Relaxed crystal structures

Tl2MnGeSe4 (I-42m), relaxed in r2SCAN+rVV10:
{"group": "I-42m", "cell": {"a": 8.006, "c": 6.547}, "sites": [["Tl", "4c", 0, 0.5, 0], ["Mn", "2a", 0, 0, 0], ["Ge", "2b", 0, 0, 0.5], ["Se", "8i", 0.1635, 0.1635, 0.2713]]}

MnFeSe2 (P42/nmc), relaxed in r2SCAN+rVV10:
{"group": "P4_2/nmc", "origin": 1, "cell": {"a": 4.086, "c": 10.606}, "sites": [["Mn", "2a", 0, 0, 0], ["Fe", "2b", 0, 0, 0.5], ["Se", "4d", 0, 0.5, 0.1317]]}

CsMn4PSe3 (Amm2), relaxed in r2SCAN+rVV10:
{"group": "Amm2", "cell": {"a": 5.85, "b": 5.821, "c": 15.045}, "sites": [["Cs", "2a", 0, 0, 0.747], ["Mn", "8f", 0.2445, 0.2435, 0.0024], ["P", "2a", 0, 0, 0.0891], ["Se", "2b", 0.5, 0, 0.5961], ["Se", "2b", 0.5, 0, 0.9038], ["Se", "2a", 0, 0, 0.4044]]}

KMn4AsSe3 (I4mm), relaxed in r2SCAN+rVV10:
{"group": "I4mm", "cell": {"a": 4.171, "c": 24.064}, "sites": [["K", "2a", 0, 0, 0], ["Mn", "4b", 0, 0.5, 0.1304], ["Mn", "4b", 0, 0.5, 0.8427], ["As", "2a", 0, 0, 0.5703], ["Se", "2a", 0, 0, 0.4042], ["Se", "2a", 0, 0, 0.1902], ["Se", "2a", 0, 0, 0.7857]]}
